Relaxed structures from a DFT study of Al at the Σ9 (221)[1-10] symmetric tilt grain boundary in fcc Ir

They can include metastable forms and reference structures, such as a clean host or a free molecule. Learned potentials proposed many of the starting structures, and made any amorphous part.

A periodic cell (AlIr151), relaxed in r2SCAN with the first 24 atoms held:
152
Lattice="5.4376 8.1564 0 -5.4376 8.1564 0 0 0 24.9579" pbc="T T T"
Ir -3.399 6.175 0.545
Ir -0.68 6.175 0.545
Ir 2.039 6.175 0.545
Ir -0.68 14.331 0.545
Ir -4.758 8.354 1.165
Ir -2.039 8.355 1.165
Ir 0.68 8.355 1.165
Ir 3.399 8.355 1.165
Ir -0.68 2.534 1.722
Ir -3.399 10.689 1.722
Ir -0.68 10.69 1.722
Ir 2.039 10.69 1.722
Ir -2.039 6.612 23.236
Ir 0.68 6.612 23.236
Ir 3.399 6.612 23.236
Ir 0.68 14.768 23.236
Ir -0.68 4.277 23.792
Ir 2.039 4.277 23.792
Ir -0.68 12.433 23.792
Ir 2.039 12.433 23.792
Ir 0.68 2.096 24.413
Ir -2.039 10.253 24.413
Ir 0.68 10.253 24.413
Ir 3.399 10.253 24.413
Ir -2.039 4.756 2.402
Ir 0.68 4.756 2.403
Ir -2.04 12.913 2.406
Ir 0.679 12.914 2.405
Ir -3.398 7.021 3.057
Ir -0.68 7.021 3.056
Ir 2.039 7.021 3.057
Ir -0.68 15.177 3.059
Ir 0.678 1.141 3.677
Ir -2.038 9.299 3.678
Ir 0.679 9.299 3.678
Ir 3.4 9.297 3.677
Ir -0.68 3.396 4.306
Ir 2.038 3.395 4.307
Ir -0.68 11.556 4.319
Ir 2.039 11.552 4.307
Ir -2.041 5.664 4.976
Ir 0.678 5.665 4.976
Ir 3.397 5.666 4.98
Ir 0.679 13.822 4.98
Ir -3.399 7.949 5.6
Ir -0.68 7.95 5.604
Ir 2.04 7.949 5.6
Ir 4.758 7.947 5.609
Ir 0.678 2.039 6.238
Ir -2.045 10.19 6.249
Ir 0.685 10.19 6.248
Ir 3.4 10.195 6.238
Ir -0.68 4.283 6.876
Ir 2.038 4.284 6.88
Ir -0.68 12.437 6.876
Ir 2.039 12.44 6.88
Ir -2.039 6.57 7.503
Ir 0.681 6.571 7.503
Ir 3.4 6.571 7.513
Ir 0.679 14.728 7.514
Ir -3.394 8.844 8.166
Ir -0.679 8.845 8.176
Ir 2.035 8.843 8.166
Ir 4.758 8.832 8.182
Ir 0.677 2.929 8.807
Ir -2.039 11.096 8.817
Ir 0.679 11.097 8.815
Ir 3.4 11.084 8.806
Ir -3.408 5.215 9.431
Ir -0.681 5.213 9.419
Ir 2.049 5.215 9.43
Ir -0.68 13.364 9.434
Ir -4.746 7.474 10.093
Ir -2.039 7.481 10.069
Ir 0.68 7.483 10.069
Ir 3.387 7.473 10.092
Ir -0.68 1.513 10.793
Ir -3.403 9.699 10.763
Ir -0.68 9.715 10.759
Ir 2.042 9.697 10.763
Ir -2.036 3.874 11.31
Ir 0.676 3.875 11.31
Ir -2.053 12.06 11.333
Ir 0.693 12.054 11.327
Ir -3.368 6.062 11.921
Ir -0.681 6.062 11.93
Ir 2.004 6.064 11.919
Al -0.679 14.213 11.936
Ir 0.69 1.998 13.034
Ir -2.036 10.137 13.023
Ir 0.677 10.137 13.024
Ir 3.388 10.154 13.034
Ir -3.403 7.96 13.641
Ir -0.681 7.959 13.645
Ir 2.041 7.959 13.641
Ir 4.758 7.98 13.601
Ir -2.043 5.619 14.196
Ir 0.679 5.62 14.197
Ir 3.391 5.617 14.161
Ir 0.684 13.776 14.167
Ir -0.681 3.404 14.888
Ir 2.04 3.401 14.88
Ir -0.681 11.559 14.878
Ir 2.035 11.558 14.88
Ir 0.682 1.137 15.542
Ir -2.038 9.289 15.531
Ir 0.677 9.288 15.531
Ir 3.397 9.291 15.541
Ir -0.68 15.16 16.109
Ir -3.4 7.017 16.152
Ir -0.68 7.013 16.155
Ir 2.04 7.016 16.152
Ir -2.042 4.761 16.785
Ir 0.682 4.761 16.784
Ir -2.036 12.918 16.781
Ir 0.676 12.917 16.782
Ir -3.402 10.643 17.447
Ir -0.68 10.648 17.449
Ir 2.042 10.643 17.447
Ir -0.68 2.491 17.456
Ir -4.762 8.358 18.076
Ir -2.041 8.36 18.076
Ir 0.68 8.36 18.077
Ir 3.401 8.358 18.076
Ir -3.402 6.116 18.716
Ir -0.68 6.115 18.717
Ir 2.041 6.116 18.716
Ir -0.68 14.276 18.713
Ir -2.04 12.027 19.349
Ir 0.68 12.027 19.35
Ir -2.039 3.871 19.356
Ir 0.679 3.871 19.356
Ir -0.68 1.584 19.981
Ir -3.399 9.741 19.978
Ir -0.68 9.739 19.976
Ir 2.039 9.741 19.979
Ir -4.759 7.474 20.651
Ir -2.04 7.474 20.652
Ir 0.68 7.474 20.652
Ir 3.398 7.474 20.651
Ir -3.4 5.218 21.279
Ir -0.68 5.218 21.278
Ir 2.039 5.218 21.278
Ir -0.68 13.377 21.277
Ir 0.681 2.943 21.901
Ir -2.04 11.1 21.896
Ir 0.68 11.1 21.896
Ir 3.398 11.1 21.9
Ir -3.398 8.836 22.553
Ir -0.679 8.836 22.552
Ir 2.04 8.836 22.553
Ir 4.759 8.836 22.554

A slab (AlIr151), relaxed in r2SCAN with the first 24 atoms held:
152
Lattice="5.4376 8.1564 0 -5.4376 8.1564 0 0 0 36.75" pbc="T T F"
Ir -2.041 6.624 16.655
Ir 0.678 6.623 16.655
Ir 3.397 6.624 16.655
Ir 0.678 14.78 16.655
Ir -0.682 4.281 17.218
Ir 2.037 4.28 17.218
Ir -0.681 12.437 17.218
Ir 2.037 12.437 17.218
Ir 0.678 2.099 17.826
Ir -2.041 10.255 17.826
Ir 0.678 10.255 17.826
Ir 3.397 10.255 17.826
Ir -3.401 6.177 18.92
Ir -0.682 6.177 18.92
Ir 2.037 6.177 18.92
Ir -0.681 14.333 18.92
Ir -4.76 8.358 19.527
Ir -2.041 8.359 19.527
Ir 0.678 8.359 19.527
Ir 3.397 8.359 19.527
Ir -0.682 2.546 20.09
Ir -3.401 10.701 20.09
Ir -0.681 10.702 20.09
Ir 2.037 10.702 20.09
Ir 0.678 1.944 6.502
Ir -2.041 10.1 6.502
Ir 0.678 10.1 6.502
Ir 3.397 10.1 6.502
Ir -3.402 7.925 7.084
Ir -0.683 7.925 7.084
Ir 2.036 7.925 7.084
Ir 4.755 7.925 7.084
Ir -2.044 5.708 7.699
Ir 0.675 5.708 7.699
Ir 3.394 5.708 7.699
Ir 0.675 13.864 7.699
Ir -0.683 3.438 8.208
Ir 2.036 3.438 8.209
Ir -0.683 11.594 8.208
Ir 2.036 11.594 8.208
Ir 0.679 1.144 8.962
Ir -2.04 9.301 8.963
Ir 0.679 9.301 8.963
Ir 3.398 9.301 8.963
Ir -3.4 7.007 9.603
Ir -0.681 7.007 9.603
Ir 2.038 7.007 9.603
Ir -0.681 15.163 9.603
Ir -2.039 4.742 10.197
Ir 0.68 4.742 10.197
Ir -2.039 12.898 10.198
Ir 0.68 12.898 10.197
Ir -0.681 2.49 10.86
Ir -3.4 10.647 10.86
Ir -0.682 10.646 10.86
Ir 2.037 10.646 10.86
Ir -4.762 8.376 11.476
Ir -2.043 8.376 11.476
Ir 0.676 8.376 11.476
Ir 3.395 8.376 11.476
Ir -3.401 6.124 12.145
Ir -0.682 6.124 12.145
Ir 2.037 6.124 12.145
Ir -0.682 14.28 12.145
Ir -2.04 3.883 12.763
Ir 0.679 3.883 12.763
Ir -2.04 12.039 12.763
Ir 0.679 12.04 12.763
Ir -0.682 1.596 13.401
Ir -3.401 9.753 13.4
Ir -0.682 9.753 13.401
Ir 2.037 9.753 13.4
Ir -4.761 7.477 14.07
Ir -2.042 7.478 14.07
Ir 0.677 7.477 14.07
Ir 3.396 7.477 14.069
Ir -3.401 5.224 14.695
Ir -0.683 5.224 14.696
Ir 2.036 5.224 14.696
Ir -0.683 13.381 14.696
Ir 0.678 2.955 15.318
Ir -2.041 11.112 15.318
Ir 0.678 11.112 15.318
Ir 3.397 11.112 15.318
Ir -3.401 8.846 15.96
Ir -0.682 8.846 15.96
Ir 2.037 8.847 15.96
Ir 4.756 8.847 15.961
Ir -2.041 4.766 20.785
Ir 0.678 4.768 20.782
Ir -2.041 12.922 20.784
Ir 0.678 12.924 20.783
Ir -3.399 7.031 21.428
Ir -0.681 7.032 21.428
Ir 2.039 7.032 21.425
Ir -0.682 15.187 21.425
Ir 0.677 1.145 22.046
Ir 0.678 9.301 22.046
Ir 3.397 9.301 22.048
Ir -2.041 9.298 22.06
Ir -0.681 3.396 22.674
Ir 2.035 3.396 22.674
Ir -0.68 11.552 22.675
Ir 2.036 11.553 22.674
Ir -2.04 5.67 23.342
Ir 0.678 5.668 23.34
Ir 3.398 5.666 23.343
Ir 0.679 13.825 23.34
Ir -3.404 7.953 23.99
Ir -0.676 7.953 23.989
Ir 2.041 7.957 23.977
Ir 4.755 7.956 23.978
Ir 0.681 2.04 24.6
Ir -2.04 10.196 24.593
Ir 0.675 10.198 24.6
Ir 3.397 10.198 24.598
Ir -0.68 4.293 25.271
Ir 2.035 4.291 25.267
Ir -0.68 12.448 25.269
Ir 2.036 12.449 25.27
Ir -2.039 6.567 25.89
Ir 0.669 6.571 25.867
Ir 3.398 6.559 25.873
Ir 0.69 14.727 25.867
Ir 2.041 8.812 26.542
Ir 4.758 8.812 26.543
Ir -3.393 8.823 26.55
Ir -0.684 8.824 26.55
Ir 3.398 11.078 27.14
Ir 0.692 2.923 27.152
Ir -2.04 11.114 27.185
Ir 0.666 11.08 27.15
Ir -3.4 5.231 27.777
Ir -0.678 5.231 27.777
Ir 2.041 5.227 27.775
Ir -0.682 13.384 27.775
Ir -4.763 7.507 28.539
Ir -2.041 7.53 28.545
Ir 0.681 7.507 28.538
Ir 3.396 7.468 28.535
Ir -0.681 1.606 29.039
Ir 2.036 9.762 29.04
Ir -3.429 9.786 29.06
Ir -0.652 9.781 29.06
Ir -2.041 3.832 29.663
Ir 0.626 3.835 29.657
Ir 0.729 11.992 29.656
Al -2.041 11.924 29.777
Ir 2.07 5.946 30.238
Ir -3.402 6.013 30.244
Ir -0.676 6.013 30.243
Ir -0.712 14.102 30.239

A slab (AlIr151), relaxed in r2SCAN with the first 24 atoms held:
152
Lattice="5.4376 8.1564 0 -5.4376 8.1564 0 0 0 36.75" pbc="T T F"
Ir -2.041 6.624 16.655
Ir 0.678 6.623 16.655
Ir 3.397 6.624 16.655
Ir 0.678 14.78 16.655
Ir -0.682 4.281 17.218
Ir 2.037 4.28 17.218
Ir -0.681 12.437 17.218
Ir 2.037 12.437 17.218
Ir 0.678 2.099 17.826
Ir -2.041 10.255 17.826
Ir 0.678 10.255 17.826
Ir 3.397 10.255 17.826
Ir -3.401 6.177 18.92
Ir -0.682 6.177 18.92
Ir 2.037 6.177 18.92
Ir -0.681 14.333 18.92
Ir -4.76 8.358 19.527
Ir -2.041 8.359 19.527
Ir 0.678 8.359 19.527
Ir 3.397 8.359 19.527
Ir -0.682 2.546 20.09
Ir -3.401 10.701 20.09
Ir -0.681 10.702 20.09
Ir 2.037 10.702 20.09
Ir 0.677 1.946 6.5
Ir -2.042 10.102 6.5
Ir 0.676 10.102 6.5
Ir 3.396 10.102 6.5
Ir -3.403 7.927 7.083
Ir -0.684 7.927 7.083
Ir 2.035 7.927 7.083
Ir 4.754 7.927 7.083
Ir -2.045 5.71 7.698
Ir 0.674 5.71 7.698
Ir 3.393 5.71 7.698
Ir 0.674 13.866 7.698
Ir -0.684 3.44 8.207
Ir 2.035 3.44 8.207
Ir -0.684 11.596 8.207
Ir 2.035 11.596 8.207
Ir 0.678 1.147 8.961
Ir -2.041 9.303 8.961
Ir 0.678 9.303 8.961
Ir 3.396 9.303 8.961
Ir -3.401 7.009 9.602
Ir -0.682 7.008 9.602
Ir 2.037 7.009 9.602
Ir -0.682 15.165 9.602
Ir -2.04 4.744 10.196
Ir 0.679 4.744 10.196
Ir -2.04 12.9 10.196
Ir 0.679 12.9 10.196
Ir -0.682 2.492 10.859
Ir -3.401 10.648 10.859
Ir -0.682 10.648 10.859
Ir 2.036 10.648 10.859
Ir -4.763 8.378 11.475
Ir -2.044 8.378 11.475
Ir 0.675 8.378 11.475
Ir 3.394 8.378 11.475
Ir -3.402 6.125 12.144
Ir -0.683 6.125 12.144
Ir 2.036 6.125 12.144
Ir -0.683 14.281 12.144
Ir -2.041 3.884 12.762
Ir 0.678 3.884 12.762
Ir -2.041 12.041 12.762
Ir 0.678 12.041 12.762
Ir -0.682 1.597 13.4
Ir -3.401 9.754 13.4
Ir -0.682 9.754 13.4
Ir 2.036 9.754 13.4
Ir -4.761 7.479 14.069
Ir -2.042 7.478 14.069
Ir 0.676 7.478 14.069
Ir 3.395 7.479 14.069
Ir -3.402 5.225 14.695
Ir -0.683 5.225 14.695
Ir 2.036 5.225 14.695
Ir -0.683 13.382 14.695
Ir 0.678 2.956 15.317
Ir -2.041 11.113 15.318
Ir 0.678 11.113 15.318
Ir 3.396 11.113 15.317
Ir -3.401 8.847 15.96
Ir -0.682 8.847 15.96
Ir 2.037 8.847 15.96
Ir 4.755 8.847 15.96
Ir -2.042 4.767 20.784
Ir 0.679 4.768 20.785
Ir -2.042 12.926 20.784
Ir 0.679 12.926 20.783
Ir -3.399 7.034 21.428
Ir -0.681 7.033 21.427
Ir 2.037 7.035 21.427
Ir -0.681 15.191 21.428
Ir 0.676 1.147 22.05
Ir -2.04 9.305 22.048
Ir 0.677 9.305 22.049
Ir 3.398 9.303 22.05
Ir -0.681 3.4 22.675
Ir 2.037 3.399 22.675
Ir -0.682 11.559 22.685
Ir 2.038 11.556 22.676
Ir -2.04 5.674 23.345
Ir 0.678 5.674 23.345
Ir 3.397 5.679 23.343
Ir 0.679 13.834 23.343
Ir -3.4 7.958 23.976
Ir -0.68 7.958 23.978
Ir 2.039 7.957 23.977
Ir 4.758 7.959 23.99
Ir 0.677 2.048 24.597
Ir -2.047 10.192 24.611
Ir 0.684 10.192 24.61
Ir 3.398 10.205 24.596
Ir -0.682 12.439 25.225
Ir -0.683 4.297 25.271
Ir 2.037 4.3 25.271
Ir 2.035 12.456 25.272
Ir -2.039 6.57 25.887
Ir 0.679 6.57 25.887
Ir 3.401 6.568 25.888
Ir 0.677 14.723 25.888
Ir -3.39 8.823 26.537
Ir 2.032 8.823 26.537
Ir 4.758 8.82 26.549
Ir -0.679 8.827 26.556
Ir 0.68 2.925 27.143
Ir -2.033 11.096 27.148
Ir 0.672 11.096 27.146
Ir 3.396 11.081 27.142
Ir -3.412 5.23 27.794
Ir -0.68 5.221 27.783
Ir 2.053 5.232 27.795
Ir -0.68 13.379 27.782
Ir -4.758 7.518 28.526
Ir -2.048 7.52 28.531
Ir 0.685 7.521 28.53
Ir 3.396 7.519 28.526
Ir -0.682 1.626 29.04
Ir -3.406 9.786 29.051
Ir -0.683 9.805 29.053
Ir 2.041 9.785 29.052
Ir -2.053 3.842 29.665
Ir 0.692 3.842 29.665
Ir -2.061 12.005 29.657
Ir 0.7 12.003 29.658
Ir -0.681 6.024 30.241
Ir -3.377 6.029 30.251
Ir 2.016 6.029 30.252
Al -0.68 14.18 30.252

A slab (AlIr151), relaxed in r2SCAN with the first 24 atoms held:
152
Lattice="5.4376 8.1564 0 -5.4376 8.1564 0 0 0 36.75" pbc="T T F"
Ir -2.041 6.624 16.655
Ir 0.678 6.623 16.655
Ir 3.397 6.624 16.655
Ir 0.678 14.78 16.655
Ir -0.682 4.281 17.218
Ir 2.037 4.28 17.218
Ir -0.681 12.437 17.218
Ir 2.037 12.437 17.218
Ir 0.678 2.099 17.826
Ir -2.041 10.255 17.826
Ir 0.678 10.255 17.826
Ir 3.397 10.255 17.826
Ir -3.401 6.177 18.92
Ir -0.682 6.177 18.92
Ir 2.037 6.177 18.92
Ir -0.681 14.333 18.92
Ir -4.76 8.358 19.527
Ir -2.041 8.359 19.527
Ir 0.678 8.359 19.527
Ir 3.397 8.359 19.527
Ir -0.682 2.546 20.09
Ir -3.401 10.701 20.09
Ir -0.681 10.702 20.09
Ir 2.037 10.702 20.09
Ir 0.678 1.944 6.5
Ir -2.041 10.101 6.5
Ir 0.678 10.101 6.5
Ir 3.397 10.101 6.5
Ir -3.402 7.926 7.083
Ir -0.683 7.926 7.083
Ir 2.036 7.926 7.083
Ir 4.755 7.926 7.083
Ir -2.044 5.709 7.698
Ir 0.675 5.709 7.698
Ir 3.394 5.709 7.698
Ir 0.675 13.865 7.698
Ir -0.683 3.439 8.207
Ir 2.036 3.439 8.207
Ir -0.682 11.595 8.207
Ir 2.036 11.595 8.207
Ir 0.679 1.145 8.961
Ir -2.04 9.302 8.961
Ir 0.679 9.302 8.961
Ir 3.398 9.302 8.961
Ir -3.4 7.007 9.602
Ir -0.681 7.007 9.602
Ir 2.038 7.008 9.602
Ir -0.681 15.164 9.602
Ir -2.039 4.743 10.196
Ir 0.68 4.743 10.196
Ir -2.039 12.899 10.196
Ir 0.68 12.899 10.197
Ir -0.682 2.491 10.859
Ir -3.4 10.648 10.86
Ir -0.681 10.647 10.86
Ir 2.037 10.647 10.86
Ir -4.762 8.377 11.475
Ir -2.043 8.377 11.475
Ir 0.676 8.377 11.475
Ir 3.395 8.377 11.475
Ir -3.401 6.124 12.144
Ir -0.682 6.124 12.144
Ir 2.037 6.124 12.144
Ir -0.682 14.281 12.144
Ir -2.04 3.884 12.762
Ir 0.679 3.884 12.762
Ir -2.04 12.04 12.762
Ir 0.679 12.04 12.762
Ir -0.682 1.597 13.4
Ir -3.401 9.753 13.4
Ir -0.682 9.753 13.4
Ir 2.037 9.753 13.4
Ir -4.76 7.478 14.069
Ir -2.042 7.478 14.069
Ir 0.677 7.478 14.069
Ir 3.396 7.478 14.069
Ir -3.401 5.225 14.695
Ir -0.683 5.225 14.695
Ir 2.036 5.225 14.696
Ir -0.683 13.382 14.695
Ir 0.678 2.956 15.318
Ir -2.041 11.113 15.318
Ir 0.678 11.112 15.317
Ir 3.397 11.112 15.318
Ir -3.401 8.847 15.96
Ir -0.682 8.847 15.96
Ir 2.037 8.847 15.959
Ir 4.756 8.847 15.96
Ir -2.041 4.768 20.785
Ir 0.678 4.769 20.785
Ir -2.041 12.924 20.784
Ir 0.678 12.925 20.784
Ir -3.4 7.034 21.427
Ir -0.681 7.032 21.443
Ir 2.038 7.034 21.427
Ir -0.681 15.192 21.427
Ir 0.678 1.146 22.049
Ir -2.042 9.304 22.048
Ir 0.678 9.303 22.049
Ir 3.395 9.303 22.049
Ir -0.682 3.396 22.674
Ir 2.039 3.397 22.672
Ir -0.682 11.555 22.677
Ir 2.035 11.554 22.672
Ir 3.401 5.674 23.344
Ir 0.675 13.83 23.343
Ir -2.045 5.667 23.352
Ir 0.682 5.667 23.352
Ir -3.398 7.962 23.984
Ir -0.681 7.953 23.972
Ir 2.038 7.963 23.985
Ir 4.757 7.961 23.981
Ir 0.68 2.047 24.6
Ir -2.039 10.201 24.608
Ir 0.678 10.2 24.608
Ir 3.396 10.204 24.6
Ir 2.026 4.307 25.25
Ir -0.681 4.3 25.273
Ir -0.681 12.451 25.274
Ir 2.048 12.463 25.251
Ir -2.038 6.573 25.892
Ir 0.675 6.573 25.891
Ir 3.397 6.565 25.887
Ir 0.678 14.723 25.887
Ir -0.681 8.839 26.542
Ir 4.758 8.819 26.547
Ir -3.39 8.828 26.557
Ir 2.03 8.827 26.556
Ir 0.686 2.933 27.138
Ir 3.393 11.091 27.137
Ir -2.035 11.078 27.158
Ir 0.673 11.078 27.16
Ir -3.401 5.212 27.767
Ir -0.681 5.225 27.786
Ir 2.038 5.213 27.766
Ir -0.681 13.357 27.79
Ir -4.751 7.508 28.531
Ir 3.389 7.508 28.529
Ir -2.037 7.554 28.553
Ir 0.675 7.553 28.554
Ir -3.449 9.77 29.045
Ir 2.085 9.77 29.045
Ir -0.681 1.636 29.052
Al -0.682 9.746 29.135
Ir -2.059 3.848 29.654
Ir 0.696 3.848 29.653
Ir -2.031 12.015 29.674
Ir 0.668 12.012 29.673
Ir -3.389 6.012 30.238
Ir -0.679 6.041 30.235
Ir 2.03 6.014 30.237
Ir -0.681 14.181 30.247

A slab (AlIr151), relaxed in r2SCAN with the first 24 atoms held:
152
Lattice="5.4376 8.1564 0 -5.4376 8.1564 0 0 0 36.75" pbc="T T F"
Ir -2.041 6.624 16.655
Ir 0.678 6.623 16.655
Ir 3.397 6.624 16.655
Ir 0.678 14.78 16.655
Ir -0.682 4.281 17.218
Ir 2.037 4.28 17.218
Ir -0.681 12.437 17.218
Ir 2.037 12.437 17.218
Ir 0.678 2.099 17.826
Ir -2.041 10.255 17.826
Ir 0.678 10.255 17.826
Ir 3.397 10.255 17.826
Ir -3.401 6.177 18.92
Ir -0.682 6.177 18.92
Ir 2.037 6.177 18.92
Ir -0.681 14.333 18.92
Ir -4.76 8.358 19.527
Ir -2.041 8.359 19.527
Ir 0.678 8.359 19.527
Ir 3.397 8.359 19.527
Ir -0.682 2.546 20.09
Ir -3.401 10.701 20.09
Ir -0.681 10.702 20.09
Ir 2.037 10.702 20.09
Ir 0.678 1.944 6.501
Ir -2.041 10.101 6.501
Ir 0.678 10.101 6.501
Ir 3.397 10.101 6.5
Ir -3.401 7.925 7.083
Ir -0.683 7.925 7.083
Ir 2.036 7.925 7.083
Ir 4.755 7.925 7.083
Ir -2.043 5.708 7.698
Ir 0.675 5.708 7.698
Ir 3.394 5.708 7.698
Ir 0.675 13.865 7.698
Ir -0.682 3.438 8.207
Ir 2.036 3.438 8.207
Ir -0.682 11.595 8.207
Ir 2.036 11.595 8.207
Ir 0.679 1.145 8.961
Ir -2.04 9.302 8.961
Ir 0.679 9.302 8.961
Ir 3.398 9.302 8.961
Ir -3.4 7.007 9.602
Ir -0.681 7.007 9.602
Ir 2.038 7.007 9.602
Ir -0.681 15.164 9.602
Ir -2.039 4.742 10.197
Ir 0.68 4.742 10.196
Ir -2.039 12.899 10.196
Ir 0.68 12.899 10.196
Ir -0.681 2.491 10.859
Ir -3.4 10.647 10.859
Ir -0.681 10.647 10.859
Ir 2.037 10.647 10.859
Ir -4.762 8.377 11.475
Ir -2.043 8.377 11.475
Ir 0.676 8.377 11.475
Ir 3.395 8.377 11.475
Ir -3.401 6.124 12.144
Ir -0.682 6.124 12.144
Ir 2.037 6.124 12.144
Ir -0.682 14.281 12.144
Ir -2.04 3.883 12.763
Ir 0.679 3.883 12.762
Ir -2.04 12.04 12.762
Ir 0.679 12.04 12.762
Ir -0.682 1.597 13.4
Ir -3.4 9.753 13.4
Ir -0.682 9.753 13.4
Ir 2.037 9.753 13.4
Ir -4.76 7.478 14.069
Ir -2.042 7.478 14.069
Ir 0.677 7.478 14.069
Ir 3.396 7.478 14.069
Ir -3.402 5.225 14.695
Ir -0.683 5.225 14.695
Ir 2.036 5.225 14.695
Ir -0.682 13.381 14.695
Ir 0.678 2.956 15.317
Ir -2.04 11.113 15.317
Ir 0.678 11.112 15.317
Ir 3.397 11.112 15.318
Ir -3.401 8.847 15.96
Ir -0.682 8.847 15.96
Ir 2.037 8.847 15.96
Ir 4.755 8.847 15.96
Ir -2.041 4.767 20.782
Ir 0.679 4.765 20.776
Ir -2.041 12.925 20.786
Ir 0.677 12.921 20.776
Ir -3.407 7.027 21.431
Ir -0.674 7.026 21.431
Ir 2.038 7.036 21.424
Ir -0.681 15.192 21.424
Ir -2.042 9.3 22.039
Ir 3.396 9.303 22.049
Ir 0.677 1.148 22.051
Ir 0.677 9.304 22.051
Ir -0.68 3.399 22.675
Ir 2.04 3.401 22.677
Ir -0.685 11.557 22.677
Ir 2.036 11.556 22.675
Ir -2.04 5.678 23.343
Ir 0.676 5.676 23.335
Ir 3.397 5.671 23.341
Ir 0.681 13.832 23.334
Ir -3.396 7.965 23.983
Ir -0.683 7.964 23.982
Ir 2.036 7.96 23.982
Ir 4.759 7.959 23.982
Ir 0.689 2.048 24.604
Ir -2.04 10.209 24.613
Ir 0.667 10.205 24.603
Ir 3.398 10.202 24.601
Ir -0.682 4.294 25.266
Ir 2.035 4.301 25.272
Ir -0.678 12.458 25.271
Ir 2.038 12.45 25.266
Ir -2.041 6.57 25.879
Ir 0.684 6.556 25.876
Ir 3.397 6.558 25.885
Ir 0.673 14.713 25.877
Ir -3.394 8.825 26.541
Ir -0.683 8.823 26.542
Ir 2.037 8.819 26.545
Ir 4.762 8.819 26.547
Ir 0.685 2.928 27.144
Ir 0.673 11.085 27.145
Ir 3.398 11.088 27.14
Al -2.04 11.084 27.172
Ir -3.398 5.237 27.772
Ir -0.682 5.237 27.771
Ir 2.042 5.208 27.78
Ir -0.685 13.362 27.778
Ir -4.752 7.532 28.524
Ir -2.041 7.538 28.53
Ir 0.67 7.532 28.527
Ir 3.397 7.523 28.53
Ir -0.683 1.637 29.042
Ir -3.39 9.798 29.035
Ir -0.695 9.797 29.034
Ir 2.035 9.793 29.042
Ir -2.041 3.855 29.647
Ir -2.042 12.005 29.618
Ir 0.687 3.855 29.651
Ir 0.669 12.011 29.65
Ir -3.401 6.028 30.233
Ir -0.68 6.028 30.232
Ir 2.027 6.045 30.23
Ir -0.669 14.201 30.23
